Relaxed structures: Ccce AuSn4(110) on I41/a ZrGeO4(112)

1 cell of AuSn4(110) on 1 of ZrGeO4(112), with [001] along [11-1]; the film is strained by +2.1% and −3.3% in the plane and +0.9% along its normal. The learned potential PET-MAD placed the film on the substrate, for up to three pairs of terminations. DFT then relaxed up to 6 Å on each side of the interface, with the rest of the substrate held and the rest of the film rigid, and the same atoms of each slab alone.

The interface (5 Au, 14 Ge, 56 O, 20 Sn and 14 Zr atoms), relaxed in r2SCAN+rVV10:
109
Lattice="6.3002 0 0 0 6.8852 0 0 0 48" pbc="T T F"
O 2.781 5.825 6.782
O 4.797 3.3 7.048
O 2.564 1.797 7.236
O 5.276 0.251 7.401
O 0.514 4.761 7.744
Ge 4.366 1.778 7.775
Zr 4.368 5.178 7.823
Zr 1.405 6.76 7.896
Ge 1.464 3.248 7.982
O 0.6 1.878 8.633
O 2.828 3.955 8.807
O 3.119 6.642 9.067
O 4.497 2.036 9.57
O 4.802 4.833 9.943
O 0.571 6.582 9.924
O 0.93 3.618 10.56
Zr 6.295 1.692 10.722
Ge 3.18 0.02 10.798
Zr 3.206 3.439 10.789
Ge 0.026 5.118 10.767
O 2.242 1.506 10.966
O 2.653 5.379 11.519
O 4.744 0.342 11.554
O 4.983 3.117 11.902
O 0.144 5.487 12.496
O 0.373 1.398 12.848
O 2.476 3.233 12.894
O 2.829 0.21 13.436
Zr 5.076 0 13.639
Ge 1.926 1.721 13.639
Ge 5.076 3.443 13.639
Zr 1.926 5.164 13.639
O 4.172 4.954 13.843
O 4.526 1.931 14.384
O 0.329 3.766 14.431
O 0.558 6.562 14.782
O 2.025 2.045 15.379
O 2.254 4.841 15.731
O 4.357 6.675 15.777
O 4.71 3.652 16.319
Ge 0.657 0 16.522
Zr 3.807 1.721 16.522
Zr 0.657 3.443 16.522
Ge 3.807 5.164 16.522
O 6.053 1.512 16.726
O 2.21 0.323 17.314
O 0.107 5.374 17.267
O 2.439 3.119 17.666
O 3.906 5.487 18.262
O 4.135 1.398 18.614
O 6.238 3.233 18.661
O 0.291 0.21 19.202
Zr 2.538 0 19.406
Ge 5.688 1.721 19.406
Ge 2.538 3.443 19.406
Zr 5.688 5.164 19.406
O 1.635 4.954 19.609
O 1.988 1.931 20.151
O 4.091 3.766 20.197
O 4.32 6.562 20.549
O 5.794 2.043 21.149
O 6.004 4.826 21.49
O 1.818 6.679 21.526
O 2.178 3.655 22.074
Ge 1.265 5.158 22.23
Ge 4.421 0.025 22.272
Zr 1.289 1.724 22.307
Zr 4.417 3.426 22.314
O 3.514 1.518 22.466
O 3.874 5.406 23.038
O 5.971 0.333 23.061
O 6.195 3.109 23.466
O 1.332 5.466 23.957
O 1.624 1.346 24.384
O 3.683 3.25 24.44
Zr 0.015 0.04 25.119
O 4.091 0.21 25.063
Zr 3.121 5.216 25.066
Ge 0.028 3.465 25.195
Ge 3.071 1.783 25.419
O 5.418 4.967 25.528
O 1.609 3.749 25.962
O 5.829 1.981 26.052
O 1.639 6.341 26.291
Sn 4.373 1.994 27.813
Sn 1.286 4.947 27.863
Sn 4.203 4.928 28.589
Au 5.952 0.134 29.064
Sn 1.071 2.434 29.807
Sn 2.088 6.388 30.586
Sn 5.017 3.763 31.319
Sn 4.999 6.831 31.72
Au 2.923 1.943 31.868
Sn 1.777 4.349 32.829
Sn 0.831 0.994 33.509
Sn 3.988 1.511 34.46
Au 6.087 3.452 34.658
Sn 3.984 5.386 34.851
Sn 0.833 5.904 35.805
Sn 1.907 2.639 36.354
Au 2.943 4.979 37.547
Sn 4.941 0.17 37.597
Sn 5.139 3.17 37.555
Sn 1.983 0.628 38.504
Sn 1.031 4.119 39.542
Au 6.142 6.533 40.109
Sn 4.069 4.702 40.243
Sn 4.318 1.683 40.44
Sn 1.414 1.656 41.294

The slab of I41/a ZrGeO4(112) alone (14 Ge, 56 O and 14 Zr atoms), relaxed in r2SCAN+rVV10:
84
Lattice="6.3002 0 0 0 6.8852 0 0 0 33.6" pbc="T T F"
O 2.781 5.825 7.045
O 4.797 3.3 7.312
O 2.564 1.797 7.5
O 5.276 0.251 7.664
Ge 4.366 1.778 8.038
O 0.514 4.761 8.008
Zr 4.368 5.178 8.086
Ge 1.464 3.248 8.246
Zr 1.405 6.76 8.159
O 0.6 1.878 8.896
O 2.828 3.955 9.07
O 3.119 6.642 9.33
O 4.497 2.036 9.833
O 4.802 4.833 10.207
O 0.571 6.582 10.187
O 0.93 3.618 10.824
Zr 6.295 1.692 10.985
Ge 0.026 5.118 11.03
Ge 3.18 0.02 11.061
Zr 3.206 3.439 11.053
O 2.242 1.506 11.229
O 4.744 0.342 11.818
O 2.653 5.379 11.782
O 4.983 3.117 12.165
O 0.144 5.487 12.759
O 0.373 1.398 13.111
O 2.476 3.233 13.158
O 2.829 0.21 13.699
Zr 5.076 0 13.903
Ge 1.926 1.721 13.903
Ge 5.076 3.443 13.903
Zr 1.926 5.164 13.903
O 4.172 4.954 14.106
O 4.526 1.931 14.647
O 0.329 3.766 14.694
O 0.558 6.562 15.046
O 2.025 2.045 15.643
O 2.254 4.841 15.994
O 4.357 6.675 16.041
O 4.71 3.652 16.582
Ge 0.657 0 16.786
Zr 3.807 1.721 16.786
Zr 0.657 3.443 16.786
Ge 3.807 5.164 16.786
O 6.053 1.512 16.989
O 0.107 5.374 17.531
O 2.21 0.323 17.577
O 2.439 3.119 17.929
O 3.906 5.487 18.526
O 4.135 1.398 18.877
O 6.238 3.233 18.924
O 0.291 0.21 19.465
Zr 2.538 0 19.669
Ge 5.688 1.721 19.669
Ge 2.538 3.443 19.669
Zr 5.688 5.164 19.669
O 1.635 4.954 19.872
O 1.988 1.931 20.414
O 4.091 3.766 20.461
O 4.32 6.562 20.812
O 5.738 2.031 21.407
O 6.029 4.853 21.755
O 1.829 6.679 21.782
O 2.196 3.622 22.339
Zr 1.194 1.722 22.54
Ge 1.31 5.147 22.522
Ge 4.499 6.808 22.542
Zr 4.481 3.492 22.599
O 3.586 1.431 22.942
O 5.991 0.309 23.345
O 3.881 5.372 23.333
O 6.215 3.139 23.726
O 1.36 5.464 24.23
O 1.621 1.294 24.535
O 3.784 3.223 24.684
Ge 3.301 1.577 24.873
O 4.051 0.157 25.469
Zr 2.961 5.114 25.53
Zr 0.112 6.839 25.528
Ge 0.052 3.4 25.57
O 5.397 4.901 25.879
O 1.7 3.617 26.122
O 5.836 1.844 26.161
O 1.681 6.3 26.56

The strained slab of Ccce AuSn4(110) alone (5 Au and 20 Sn atoms), relaxed in r2SCAN+rVV10:
25
Lattice="6.3002 0 0 0 6.8852 0 0 0 26.88" pbc="T T F"
Sn 1.445 5.17 6.758
Sn 3.905 1.938 7.659
Sn 4.287 4.976 7.657
Au 6.021 0.213 7.98
Sn 0.95 2.643 8.403
Sn 1.887 6.175 9.542
Sn 5.066 3.52 10.439
Au 2.821 1.821 10.493
Sn 4.806 6.561 10.531
Sn 1.806 4.158 11.713
Sn 0.737 0.875 12.295
Sn 3.894 1.392 13.246
Au 5.993 3.333 13.444
Sn 3.889 5.268 13.637
Sn 0.738 5.786 14.591
Sn 1.812 2.521 15.14
Sn 5.045 3.051 16.341
Au 2.849 4.86 16.333
Sn 4.847 0.051 16.383
Sn 1.889 0.509 17.29
Sn 0.937 4 18.328
Au 6.048 6.415 18.895
Sn 3.975 4.583 19.029
Sn 4.224 1.564 19.226
Sn 1.32 1.538 20.08

The interface (5 Au, 14 Ge, 56 O, 20 Sn and 14 Zr atoms), relaxed in r2SCAN+rVV10:
109
Lattice="6.3002 0 0 0 6.8852 0 0 0 48" pbc="T T F"
O 2.781 5.825 6.784
O 4.797 3.3 7.051
O 2.564 1.797 7.239
O 5.276 0.251 7.403
O 0.514 4.761 7.747
Ge 4.366 1.778 7.777
Zr 4.368 5.178 7.826
Zr 1.405 6.76 7.899
Ge 1.464 3.248 7.985
O 0.6 1.878 8.635
O 2.828 3.955 8.809
O 3.119 6.642 9.069
O 4.497 2.036 9.572
O 4.802 4.833 9.946
O 0.571 6.582 9.927
O 0.93 3.618 10.563
Zr 6.295 1.692 10.724
Ge 3.18 0.02 10.8
Zr 3.206 3.439 10.792
Ge 0.026 5.118 10.77
O 2.242 1.506 10.968
O 2.653 5.379 11.521
O 4.744 0.342 11.557
O 4.983 3.117 11.905
O 0.144 5.487 12.499
O 0.373 1.398 12.85
O 2.476 3.233 12.897
O 2.829 0.21 13.438
Zr 5.076 0 13.642
Ge 1.926 1.721 13.642
Ge 5.076 3.443 13.642
Zr 1.926 5.164 13.642
O 4.172 4.954 13.845
O 4.526 1.931 14.387
O 0.329 3.766 14.434
O 0.558 6.562 14.785
O 2.025 2.045 15.382
O 2.254 4.841 15.733
O 4.357 6.675 15.78
O 4.71 3.652 16.322
Ge 0.657 0 16.525
Zr 3.807 1.721 16.525
Zr 0.657 3.443 16.525
Ge 3.807 5.164 16.525
O 6.053 1.512 16.729
O 2.21 0.323 17.317
O 0.107 5.374 17.27
O 2.439 3.119 17.668
O 3.906 5.487 18.265
O 4.135 1.398 18.617
O 6.238 3.233 18.663
O 0.291 0.21 19.205
Zr 2.538 0 19.408
Ge 5.688 1.721 19.408
Ge 2.538 3.443 19.408
Zr 5.688 5.164 19.408
O 1.635 4.954 19.612
O 1.988 1.931 20.153
O 4.091 3.766 20.2
O 4.32 6.562 20.551
O 5.789 2.051 21.148
O 6.003 4.834 21.5
O 1.82 6.679 21.533
O 2.177 3.662 22.084
Ge 1.264 5.163 22.247
Ge 4.406 0.018 22.277
Zr 1.279 1.731 22.299
Zr 4.416 3.436 22.32
O 3.52 1.525 22.465
O 5.958 0.329 23.06
O 3.859 5.414 23.069
O 6.184 3.118 23.477
O 1.325 5.466 23.98
O 1.633 1.327 24.319
O 3.702 3.243 24.455
Zr 0.024 0.043 25.109
O 4.101 0.233 25.116
Zr 3.106 5.196 25.123
Ge 0.011 3.521 25.201
Ge 3.091 1.745 25.352
O 5.384 5.01 25.503
O 1.585 3.823 25.941
O 5.858 2.013 26.069
O 1.65 6.44 26.291
Sn 2.335 2.642 27.738
Sn 5.781 2.365 28.323
Sn 2.208 6.516 28.342
Au 4.07 4.521 28.401
Sn 5.667 6.487 29.38
Sn 2.972 4.029 31.085
Sn 3.702 1.062 31.266
Au 1.366 6.383 31.376
Sn 0.345 2.083 32.109
Sn 5.479 5.128 32.57
Sn 2.562 5.717 33.798
Au 4.662 0.769 33.995
Sn 2.557 2.705 34.188
Sn 5.705 3.225 35.14
Sn 0.472 6.815 35.728
Sn 3.617 0.432 36.778
Au 1.508 2.321 36.91
Sn 3.549 4.318 37.053
Sn 0.555 4.834 37.938
Sn 5.819 1.284 38.717
Au 4.702 3.782 39.541
Sn 2.557 2.011 39.641
Sn 2.907 5.896 39.868
Sn 0.029 5.832 40.824
Sn 0.195 2.682 41.412

The strained slab of Ccce AuSn4(110) alone (5 Au and 20 Sn atoms), relaxed in r2SCAN+rVV10:
25
Lattice="6.3002 0 0 0 6.8852 0 0 0 26.88" pbc="T T F"
Sn 2.653 2.299 6.836
Sn 2.335 6.208 7.188
Au 4.308 4.337 7.51
Sn 5.767 6.581 7.919
Sn 0.036 2.665 8.085
Sn 3.493 0.735 9.772
Sn 2.73 3.666 9.816
Au 1.204 6.01 10.06
Sn 0.163 1.631 10.979
Sn 5.279 4.939 11.332
Sn 2.345 5.513 12.559
Au 4.444 0.566 12.757
Sn 2.339 2.501 12.95
Sn 5.487 3.022 13.901
Sn 0.255 6.612 14.489
Sn 3.4 0.229 15.539
Au 1.29 2.118 15.671
Sn 3.332 4.115 15.815
Sn 0.338 4.631 16.7
Sn 5.602 1.08 17.478
Au 4.484 3.579 18.303
Sn 2.339 1.808 18.402
Sn 2.689 5.693 18.629
Sn 6.111 5.629 19.586
Sn 6.277 2.479 20.173

The interface (5 Au, 14 Ge, 56 O, 20 Sn and 14 Zr atoms), relaxed in r2SCAN+rVV10:
109
Lattice="6.3002 0 0 0 6.8852 0 0 0 48" pbc="T T F"
O 2.781 5.825 6.565
O 4.797 3.3 6.831
O 2.564 1.797 7.019
O 5.276 0.251 7.184
O 0.514 4.761 7.527
Ge 4.366 1.778 7.558
Zr 4.368 5.178 7.606
Zr 1.405 6.76 7.679
Ge 1.464 3.248 7.765
O 0.6 1.878 8.416
O 2.828 3.955 8.59
O 3.119 6.642 8.85
O 4.497 2.036 9.353
O 4.802 4.833 9.726
O 0.571 6.582 9.707
O 0.93 3.618 10.344
Zr 6.295 1.692 10.505
Ge 0.026 5.118 10.55
Ge 3.18 0.02 10.581
Zr 3.206 3.439 10.572
O 2.242 1.506 10.749
O 4.744 0.342 11.337
O 2.653 5.379 11.302
O 4.983 3.117 11.685
O 0.144 5.487 12.279
O 0.373 1.398 12.631
O 2.476 3.233 12.677
O 2.829 0.21 13.219
Zr 5.076 0 13.422
Ge 1.926 1.721 13.422
Ge 5.076 3.443 13.422
Zr 1.926 5.164 13.422
O 4.172 4.954 13.626
O 4.526 1.931 14.167
O 0.329 3.766 14.214
O 0.558 6.562 14.565
O 2.025 2.045 15.162
O 2.254 4.841 15.514
O 4.357 6.675 15.561
O 4.71 3.652 16.102
Ge 0.657 0 16.305
Zr 3.807 1.721 16.305
Zr 0.657 3.443 16.305
Ge 3.807 5.164 16.305
O 6.053 1.512 16.509
O 2.21 0.323 17.097
O 0.107 5.374 17.05
O 2.439 3.119 17.449
O 3.906 5.487 18.046
O 4.135 1.398 18.397
O 6.238 3.233 18.444
O 0.291 0.21 18.985
Zr 2.538 0 19.189
Ge 5.688 1.721 19.189
Ge 2.538 3.443 19.189
Zr 5.688 5.164 19.189
O 1.635 4.954 19.392
O 1.988 1.931 19.934
O 4.091 3.766 19.98
O 4.32 6.562 20.332
O 5.796 2.043 20.932
O 6.006 4.827 21.272
O 1.819 6.68 21.31
O 2.18 3.654 21.859
Ge 1.266 5.157 22.011
Ge 4.424 0.025 22.054
Zr 1.292 1.725 22.095
Zr 4.42 3.424 22.094
O 3.516 1.518 22.25
O 5.973 0.334 22.847
O 3.878 5.404 22.819
O 6.191 3.113 23.251
O 1.337 5.469 23.737
O 1.634 1.344 24.168
O 3.689 3.246 24.235
O 4.094 0.207 24.838
Zr 3.128 5.216 24.84
Zr 0.022 0.047 24.902
Ge 6.294 3.452 24.989
Ge 3.086 1.765 25.211
O 5.406 4.97 25.326
O 1.582 3.758 25.744
O 5.819 1.964 25.836
O 1.665 6.333 26.063
Sn 4.224 2.129 27.649
Sn 1.294 4.908 27.589
Au 3.698 4.57 28.763
Sn 5.566 6.617 28.92
Sn 2.482 0.231 29.641
Sn 1.606 3.327 30.385
Sn 4.917 3.985 31.195
Sn 4.861 0.993 31.633
Au 0.775 5.904 31.566
Sn 1.82 1.447 32.7
Sn 2.845 4.968 33.28
Sn 5.989 5.484 34.231
Au 3.889 0.54 34.429
Sn 5.993 2.475 34.622
Sn 2.844 2.993 35.576
Sn 1.798 6.545 36.185
Sn 4.884 0.172 37.151
Au 0.736 2.062 37.257
Sn 5.043 4.067 37.475
Sn 1.67 4.572 38.523
Sn 2.578 0.946 39.169
Au 3.808 3.373 39.874
Sn 5.951 1.577 39.993
Sn 5.686 5.354 40.395
Sn 1.557 3.463 41.47

The strained slab of Ccce AuSn4(110) alone (5 Au and 20 Sn atoms), relaxed in r2SCAN+rVV10:
25
Lattice="6.3002 0 0 0 6.8852 0 0 0 28" pbc="T T F"
Sn 1.443 4.407 6.89
Sn 5.598 2.448 7.886
Sn 5.774 6.232 8.296
Au 3.696 4.358 8.483
Sn 2.409 6.797 9.128
Sn 1.55 3.207 9.821
Sn 4.944 3.659 10.893
Au 0.63 5.731 11.121
Sn 4.706 0.646 11.181
Sn 1.671 1.244 12.215
Sn 2.716 4.806 12.852
Sn 5.859 5.322 13.803
Au 3.76 0.378 14.001
Sn 5.864 2.312 14.194
Sn 2.715 2.831 15.148
Sn 1.669 6.383 15.758
Sn 4.754 0.01 16.724
Au 0.607 1.9 16.829
Sn 4.914 3.905 17.047
Sn 1.54 4.41 18.095
Sn 2.449 0.784 18.741
Au 3.678 3.211 19.446
Sn 5.822 1.415 19.565
Sn 5.557 5.192 19.967
Sn 1.428 3.301 21.042
